Relaxed structures: amorphous Zr53La34Si13 oxide

A learned potential made each cell by melting and quenching, and DFT then relaxed it at 0 K.

A cell of the glass, with its volume free (La12O66Si5Zr19), relaxed in r2SCAN+rVV10:
102
Lattice="11.2394 0 0 0 11.2394 0 0 0 11.2394" pbc="T T T"
O 10.967 6.226 0.009
O 4.155 10.832 0.212
La 3.777 4.871 0.264
O 8.049 6.254 0.422
Zr 8.087 10.856 0.437
O 0.987 10.939 0.752
La 9.429 4.383 0.895
O 0.889 2.564 1.11
O 5.198 6.651 1.327
Zr 2.694 9.931 1.332
O 6.501 2.513 1.364
O 9.97 8.078 1.529
O 6.47 11.095 1.503
Zr 4.788 1.192 1.592
Zr 10.765 0.847 1.693
Zr 0.465 6.939 1.813
O 2.211 5.641 1.984
O 1.913 8.282 2.073
O 9.363 10.654 2.094
O 9.279 2.313 2.188
Zr 6.947 6.554 2.163
O 3.772 2.986 2.379
O 4.378 9.199 2.49
O 3.04 0.281 2.747
O 7.406 8.476 2.716
O 7.745 4.686 2.81
O 10.923 5.338 2.844
La 1.493 3.748 3.041
Zr 7.463 2.602 3.203
O 0.522 0.615 3.376
La 3.691 7.133 3.407
Zr 9.275 8.919 3.367
O 5.623 1.313 3.608
O 11.081 7.959 3.8
Si 2.001 0.543 4.015
O 5.973 6.4 3.995
La 5.895 9.971 4.179
Zr 4.324 2.818 4.419
O 2.291 2.052 4.598
O 3.308 4.617 4.64
O 6.185 3.638 4.712
O 8.764 7.119 4.707
Zr 10.685 6.255 4.834
O 8.516 10.116 4.847
O 8.1 1.858 5.011
O 9.411 4.595 4.987
Zr 7.356 5.389 5.104
O 1.651 6.42 5.166
O 2.116 10.812 5.271
O 4.088 8.427 5.411
O 10.693 1.512 5.787
Si 2.566 5.282 5.971
O 4.377 2.209 6.314
Zr 9.395 3.054 6.255
Zr 9.432 11.213 6.377
O 6.242 0.204 6.466
La 1.678 8.922 6.529
O 10.629 9.628 6.518
O 6.422 8.996 6.592
Zr 6.393 2.23 6.7
O 6.783 6.444 6.682
O 7.578 4.01 6.842
O 1.603 4.25 6.758
O 10.653 6.566 6.766
O 3.722 5.964 6.874
La 1.293 1.721 7.111
Zr 4.988 7.557 7.091
La 8.855 8.054 7.094
O 8.411 1.632 7.528
Si 6.622 10.304 7.563
O 8.229 10.245 7.841
O 10.486 3.31 7.89
O 1.894 10.843 8.202
O 3.581 8.562 8.292
O 10.664 0.558 8.371
O 5.769 2.198 8.606
O 1.316 7.466 8.652
La 0.196 5.402 8.765
La 7.207 5.429 8.896
O 5.731 10.324 8.905
O 5.982 7.401 8.971
O 9.209 6.656 9.063
La 3.923 0.532 9.273
Zr 9.409 1.883 9.363
Si 2.578 8.008 9.49
O 1.568 1.554 9.883
O 10.491 9.198 9.944
Zr 0.515 10.722 9.865
O 8.242 3.565 10.09
O 7.66 1.005 10.272
O 1.901 4.144 10.284
O 10.741 3.239 10.389
O 5.72 4.562 10.377
O 3.395 7.002 10.448
Zr 6.387 2.674 10.507
O 2.201 9.3 10.455
Si 1.055 2.844 10.728
Zr 9.437 7.734 10.808
La 5.433 8.554 10.792
O 7.778 9.036 10.949
O 10.057 0.613 10.958
O 4.436 2.127 11.031

A cell of the glass, with its volume free (La12O64Si4Zr19), relaxed in r2SCAN+rVV10:
99
Lattice="11.1472 0 0 0 11.1472 0 0 0 11.1472" pbc="T T T"
O 7.168 1.456 0.322
Zr 8.675 6.029 0.672
O 5.848 9.956 0.745
O 2.352 1.578 0.861
O 0.24 3.783 0.867
La 2.759 3.838 1.046
O 6.725 6.682 1.075
O 2.273 6.893 1.083
O 7.942 4.201 1.249
O 10.512 6.637 1.237
O 11.042 9.323 1.253
O 5.483 3.222 1.359
Zr 5.375 8.125 1.423
O 2.941 10.418 1.587
O 8.734 10.948 1.69
Zr 1.835 8.791 1.84
La 9.493 2.514 1.905
O 4.296 5.503 1.94
O 0.077 0.938 2.098
Zr 6.237 4.944 2.333
La 6.545 0.319 2.44
O 3.787 8.267 2.71
Zr 2.229 0.885 2.779
Zr 10.19 10.247 2.856
O 1.491 5.132 3.039
O 8.427 6.07 2.956
O 6.516 9.085 3.146
O 2.862 2.773 3.212
Zr 10.828 6.237 3.195
Zr 3.101 6.343 3.358
O 9.526 8.425 3.428
O 1.28 7.541 3.528
O 1.107 10.195 3.526
O 4.347 0.509 3.655
O 10.308 4.157 3.674
O 5.719 6.679 3.707
O 8.166 1.853 3.75
Zr 7.726 7.664 4.03
O 6.305 4.095 4.149
La 4.42 9.555 4.666
O 9.777 0.035 4.808
O 1.462 1.352 4.801
O 3.605 4.847 4.785
La 1.317 3.733 4.922
La 4.58 2.53 5.014
Si 8.434 0.964 5.117
La 8.56 4.232 5.189
O 10.118 6.461 5.209
O 7.075 0.065 5.309
O 3.59 7.303 5.373
Zr 5.273 5.761 5.616
O 7.317 6.262 5.606
Zr 0.738 10.845 5.635
O 8.494 8.392 5.984
Si 10.019 7.809 6.143
O 0.154 8.765 6.079
O 2.477 9.84 6.073
O 8.52 2.071 6.302
Zr 2.09 7.845 6.574
O 5.557 4.079 6.657
O 5.451 9.282 6.699
O 1.173 6.047 6.801
O 2.657 2.968 6.927
O 10.895 3.642 6.988
O 5.071 1.419 7.095
O 0.194 0.661 7.266
Zr 6.27 11.102 7.327
Zr 7.754 6.885 7.523
O 5.648 6.571 7.579
O 8.661 5.037 7.65
O 9.899 7.293 7.714
Zr 1.138 2.25 7.957
Zr 10.879 5.419 8.059
O 3.083 7.872 8.302
O 7.746 0.505 8.563
La 8.402 2.741 8.634
La 4.408 3.566 8.567
Zr 5.134 8.346 8.565
O 7.169 8.35 8.779
O 5.37 10.322 9.086
O 0.8 3.911 9.335
O 2.02 1.151 9.364
O 0.662 6.727 9.567
O 6.587 3.582 9.871
O 10.157 9.929 9.92
O 3.334 5.107 10.06
O 9.689 4.853 10.16
O 10.153 2.248 10.29
Zr 2.642 6.965 10.256
O 4.714 2.004 10.399
La 7.819 10.132 10.354
Si 10.845 3.747 10.524
O 4.532 7.956 10.605
Zr 10.771 8.176 10.636
La 3.723 11.064 10.601
O 8.81 7.694 10.68
O 1.723 9.015 10.748
La 0.42 0.311 10.922
Si 6.078 2.608 11.101

A cell of the glass, with its volume free (La12O64Si5Zr18), relaxed in r2SCAN+rVV10:
99
Lattice="11.1962 0 0 0 11.1962 0 0 0 11.1962" pbc="T T T"
Zr 10.574 6.813 0.021
O 10.873 8.764 0.013
Zr 5.198 1.51 0.145
La 9.735 1.966 0.164
O 5.977 8.703 0.191
O 8.28 7.177 0.312
Si 7.59 8.724 0.505
O 3.436 2.565 0.632
O 1.06 5.645 0.576
O 6.792 0.541 0.849
O 1.784 0.19 0.989
O 8.377 4.491 1.128
O 6.053 3.154 1.232
Zr 0.093 10.269 1.343
O 0.486 2.918 1.351
O 3.535 7.086 1.35
La 4.375 4.914 1.625
O 9.729 0.146 1.819
La 3.534 9.578 1.823
Si 7.418 3.498 2.045
O 10.504 6.636 2.041
O 7.927 9.135 2.063
Zr 2.2 1.907 2.288
O 8.425 2.284 2.338
Zr 7.777 0.327 2.57
O 3.938 0.742 2.615
Zr 0.43 4.781 2.631
O 1.264 9.167 2.564
O 2.54 3.88 2.745
La 8.223 6.43 2.714
O 6.882 4.424 3.272
O 6.069 10.402 3.453
O 6.187 7.495 3.629
O 9.775 4.892 3.69
O 1.371 0.752 3.773
O 1.407 6.027 3.848
O 6.488 1.783 4.08
La 0.118 7.867 4.197
O 8.676 10.743 4.245
Zr 4.873 0.552 4.381
O 0.519 3.461 4.37
O 4.587 5.058 4.354
O 8.984 7.872 4.383
Zr 7.405 9.078 4.399
Zr 5.833 3.482 4.992
O 4.062 2.36 5.064
Si 1.713 0.055 5.185
Zr 5.072 6.875 5.186
O 3.256 10.713 5.309
Zr 10.062 3.931 5.431
La 2.41 4.507 5.375
O 0.755 9.95 5.483
O 7.841 3.744 5.936
O 5.542 8.842 5.888
La 9.848 10.994 6.177
O 6.471 6 6.257
O 1.466 1.087 6.442
O 3.512 6.62 6.419
O 7.813 9.689 6.394
O 5.803 0.246 6.543
O 10.048 2.153 6.506
O 0.604 7.287 6.495
O 9.196 5.757 6.559
Si 7.733 5.153 6.797
O 0.194 4.468 6.899
Si 6.29 9.915 6.913
O 5.472 3.37 7.015
La 2.291 8.634 7.33
La 3.844 1.512 7.561
Zr 0.609 2.57 7.707
O 2.512 3.593 7.748
Zr 10.686 6.504 7.937
La 7.461 2.107 8.137
O 7.374 4.842 8.327
O 9.089 0.22 8.372
O 9.738 8.179 8.372
La 4.771 5.278 8.548
O 6.141 9.579 8.465
O 3.424 10.378 8.549
O 0.732 9.934 8.617
O 2.015 1.519 9.183
O 3.903 7.546 9.174
O 5.428 1.854 9.395
O 10.945 2.908 9.427
O 0.908 6.871 9.438
Zr 9.899 9.881 9.436
O 9.728 5.655 9.759
Zr 4.752 9.311 9.846
Zr 1.901 10.905 9.99
O 8.028 2.977 10.114
Zr 7.842 5.011 10.38
O 3.395 5.153 10.422
La 1.738 3.586 10.523
O 11.027 0.076 10.634
O 5.968 5.463 10.56
O 8.341 9.706 10.669
Zr 2.56 6.974 10.78
O 2.635 9.044 10.881
O 4.206 10.949 11.035

A cell of the glass, with its volume free (La12O64Si4Zr19), relaxed in r2SCAN+rVV10:
99
Lattice="11.0397 0 0 0 11.0397 0 0 0 11.0397" pbc="T T T"
O 7.309 6.862 0.133
La 1.314 1.583 0.187
Zr 9.222 7.55 0.247
O 5.072 0.601 0.291
La 0.709 5.327 0.473
O 9.662 9.549 0.531
Si 6.644 0.371 0.637
La 4.744 3.915 0.937
Zr 8.812 3.62 1.004
O 0.144 7.518 1.064
O 7.598 1.547 1.213
Zr 0.775 9.516 1.195
O 2.79 8.391 1.302
O 4.545 6.283 1.352
Zr 4.219 10.034 1.388
O 2.444 10.941 1.409
O 10.884 0.477 1.498
O 2.751 2.812 1.527
O 9.462 5.486 1.468
O 6.997 4.181 1.927
O 6.556 10.346 1.889
O 8.63 8.057 2.358
O 5.208 2.302 2.546
O 1.888 6.029 2.594
La 6.852 6.621 2.563
La 9.135 10.645 2.585
O 5.05 8.577 2.807
O 9.131 2.589 2.906
O 0.464 3.928 3.019
Zr 3.235 1.776 3.23
Zr 3.437 7.359 3.151
O 0.178 9.335 3.164
Zr 7.012 2.514 3.265
O 4.18 10.966 3.29
La 10.363 7.056 3.516
Si 1.684 4.786 3.611
O 3.026 3.966 3.949
O 1.431 1.282 3.999
Zr 5.908 10.131 4.014
O 7.343 0.598 4.23
Zr 10.741 2.442 4.323
O 4.535 6.154 4.327
O 8.444 6.044 4.393
O 6.483 3.959 4.592
O 2.808 8.373 4.751
O 10.041 0.59 4.923
O 6.785 8.477 4.921
O 4.33 2.19 5.007
O 1.125 5.601 4.963
La 1.03 10.162 5.188
Zr 4.623 4.267 5.406
O 10.08 8.351 5.612
O 9.128 3.092 5.669
O 5.077 10.399 5.81
O 0.891 3.218 5.871
Zr 7.836 4.884 5.873
Zr 8.428 1.101 6.242
Si 1.353 4.682 6.332
Zr 8.207 8.413 6.344
La 4.631 7.746 6.411
O 6.634 1.858 6.512
O 5.912 5.622 6.513
Zr 4.585 1.089 6.671
O 2.941 5.045 6.686
O 2.477 0.966 6.842
O 8.557 6.542 7.115
O 8.511 10.277 7.063
O 4.746 3.226 7.355
O 0.416 5.176 7.528
O 0.877 9.45 7.504
O 7.766 4.17 7.825
O 6.544 8.427 7.879
O 4.011 9.465 8.049
La 10.828 7.316 8.069
Si 1.859 1.609 8.211
O 8.567 1.617 8.268
O 5.555 0.781 8.512
O 0.26 1.431 8.495
Zr 6.697 2.612 8.586
O 2.177 3.154 8.652
La 9.999 3.544 8.701
Zr 3.747 4.534 8.654
O 4.552 6.497 8.88
Zr 2.18 9.708 8.911
La 7.045 6.176 9.004
Zr 5.749 9.873 9.063
O 2.651 0.695 9.34
O 9.133 8.342 9.265
La 9.581 10.634 9.409
O 2.03 7.779 9.627
O 5.402 3.911 9.698
O 10.125 5.973 9.9
O 7.99 3.429 10.22
O 0.778 10.215 10.297
O 7.282 10.702 10.338
O 2.947 5.138 10.489
O 4.78 8.949 10.62
Zr 3.688 7.137 10.695
O 10.638 3.288 11.019

A cell of the glass, with its volume free (La12O66Si5Zr19), relaxed in r2SCAN+rVV10:
102
Lattice="11.1663 0 0 0 11.1663 0 0 0 11.1663" pbc="T T T"
O 1.996 9.195 0.074
O 10.644 2.403 0.246
O 6.06 4.222 0.348
O 6.773 7.535 0.295
Zr 6.561 9.571 0.288
Zr 9.27 0.825 0.465
O 10.584 10.544 0.781
O 5.484 1.133 0.872
O 2.147 6.512 0.888
Zr 3.59 8.123 0.935
O 2.955 0.448 0.986
La 10.999 6.332 1.214
O 7.733 10.896 1.239
Zr 7.875 3.826 1.41
Si 4.127 1.331 1.737
O 1.164 4.162 1.725
O 3.551 2.872 1.781
O 4.572 6.375 1.805
O 9.682 4.627 1.888
O 5.378 8.979 1.96
O 9.021 2.054 2.18
Zr 3.046 5.017 2.266
La 1.116 10.275 2.3
Zr 6.449 7.254 2.541
O 8.343 8.133 2.495
Zr 10.868 2.978 2.568
O 7.227 5.427 2.558
O 2.841 8.807 2.698
O 6.673 3.014 2.812
O 1.046 1.487 3.024
O 10.896 7.758 3.166
O 4.368 0.79 3.255
La 7.391 0.926 3.481
Si 9.481 8.436 3.581
O 2.016 5.724 3.83
O 4.296 4.268 3.996
O 6.677 9.914 4.149
O 9.594 10.005 4.055
Zr 6.338 4.512 4.232
La 4.375 9.641 4.171
O 5.758 6.738 4.333
O 10.741 3.799 4.383
La 2.802 2.097 4.593
O 9.423 1.389 4.796
O 1.187 10.146 4.869
La 11.008 6.039 5.097
O 9.038 7.753 5.054
O 7.08 2.774 5.34
O 8.435 5.074 5.257
La 3.624 6.033 5.622
Zr 7.77 9.328 5.638
Zr 10.735 11.105 5.647
Zr 9.186 3.15 5.733
O 3.617 0.141 5.788
O 0.694 1.644 6.168
O 3.789 8.433 6.162
O 5.878 4.886 6.32
O 2.252 3.716 6.352
O 1.265 7.212 6.471
O 6.741 8.084 6.675
Zr 1.87 9.08 6.65
O 6.212 11.093 6.683
O 8.926 10.481 6.763
Zr 7.584 6.165 6.925
Si 4.677 0.497 6.976
O 4.558 2.156 7.02
Si 0.923 3.017 7.014
O 10.722 3.919 7.004
Zr 6.543 3.076 7.335
O 0.236 10.146 7.311
O 8.587 1.985 7.413
O 8.02 4.341 7.82
O 3.365 5.592 7.875
O 9.23 6.751 8.06
Zr 7.851 0.167 8.291
O 4.192 10.872 8.295
Zr 3.428 3.648 8.43
La 5.046 8.514 8.356
O 1.326 2.858 8.57
O 6.409 6.536 8.589
O 2.38 8.951 8.642
O 6.489 1.565 8.837
O 5.417 3.95 8.994
La 9.657 3.29 9.303
La 2.034 6.506 9.489
O 7.025 9.845 9.457
O 9.369 0.427 9.606
Si 9.578 6.372 9.611
O 10.903 5.353 9.74
La 11.136 9.783 9.699
O 1.344 0.405 9.866
O 3.827 1.849 9.903
Zr 3.12 10.834 10.078
O 2.805 4.395 10.166
O 4.277 7.014 10.225
O 8.411 5.478 10.39
Zr 6.029 5.94 10.397
Zr 5.753 2.463 10.492
O 10.169 7.651 10.455
O 4.636 9.546 10.738
O 7.899 2.481 10.922
La 1.769 2.512 11.091

A cell of the glass, with its volume free (La12O66Si5Zr19), relaxed in r2SCAN+rVV10:
102
Lattice="11.2135 0 0 0 11.2135 0 0 0 11.2135" pbc="T T T"
O 0.658 0.994 0.079
O 3.44 1.408 0.131
O 9.743 5.622 0.215
O 8.505 0.178 0.267
Zr 2.668 5.627 0.253
O 10.045 8.321 0.442
O 1.706 4.017 0.941
O 0.87 6.854 0.903
Zr 5 0.29 0.98
Zr 7.949 5.483 1.049
O 3.742 9.977 0.972
Zr 9.764 1.602 1.058
O 7.224 7.26 1.417
O 8.873 3.349 1.49
O 6.126 4.225 1.46
O 6.373 9.964 1.461
Zr 2.05 2.032 1.552
La 4.943 8.074 1.65
Si 11.188 8.109 1.586
O 0.917 9.446 1.581
O 0.137 2.288 2.242
La 10.998 4.714 2.208
O 3.719 5.832 2.166
O 5.558 1.012 2.799
O 2.452 0.516 2.859
O 8.898 1.197 2.885
O 3.39 2.888 2.943
O 2.95 8.184 2.905
O 8.446 5.264 3.026
Zr 4.694 4.275 3.065
O 10.665 7.721 3.053
La 7.321 10.683 3.425
Zr 8.21 3.122 3.477
Zr 1.943 9.875 3.475
O 1.05 5.461 3.925
O 5.687 8.572 3.941
Zr 2.594 6.691 4.16
O 8.542 8.847 4.226
O 0.12 10.581 4.204
O 6.403 3.874 4.254
O 9.914 3.552 4.386
La 7.307 6.859 4.465
O 3.873 5.082 4.73
La 4.01 1.19 4.782
O 1.286 8.178 4.9
Zr 10.423 8.95 4.89
O 3.394 10.183 4.877
O 7.757 1.857 5.265
La 10.722 1.52 5.39
O 6.173 10.87 5.616
Zr 5.041 9.074 5.723
La 10.702 5.514 5.753
O 3.743 7.377 5.868
O 1.748 1.398 6.137
O 8.647 6.243 6.08
O 9.518 10.476 6.282
Zr 6.684 3.345 6.393
O 4.751 2.993 6.515
O 6.013 5.317 6.505
O 6.505 8.138 6.629
Zr 7.763 0.272 6.801
Zr 4.035 5.185 6.817
O 1.819 5.662 6.794
O 10.677 8.116 6.775
O 11.118 3.565 6.947
O 3.751 0.191 7.24
O 1.107 10.27 7.204
Si 2.134 0.295 7.267
La 1.91 8.045 7.311
O 9.279 1.701 7.389
O 6.632 1.588 7.921
O 7.857 4.097 7.889
La 7.338 6.534 8.123
Zr 10.175 9.576 8.174
O 3.156 3.857 8.269
Zr 1.271 4.409 8.333
O 4.375 6.502 8.423
Zr 9.597 3.35 8.479
O 10.404 5.367 8.638
O 8.173 10.596 8.666
O 1.979 0.825 8.904
La 4.345 1.858 8.927
O 3.535 8.982 8.885
O 10.757 0.051 9.217
O 9.161 7.982 9.161
O 0.53 8.54 9.34
O 0.373 2.784 9.383
Si 4.448 7.756 9.469
Si 0.547 1.208 9.679
Zr 7.573 1.086 9.835
O 1.474 5.851 9.77
O 5.987 8.066 9.864
Zr 10.748 6.841 10.111
O 9.111 2.399 10.253
O 5.88 0.125 10.354
O 6.135 2.652 10.476
O 6.859 5.215 10.456
La 2.05 9.852 10.699
O 4.234 4.484 10.833
O 3.635 7.408 10.883
Si 5.794 4.129 11.032
La 7.841 9.117 10.976
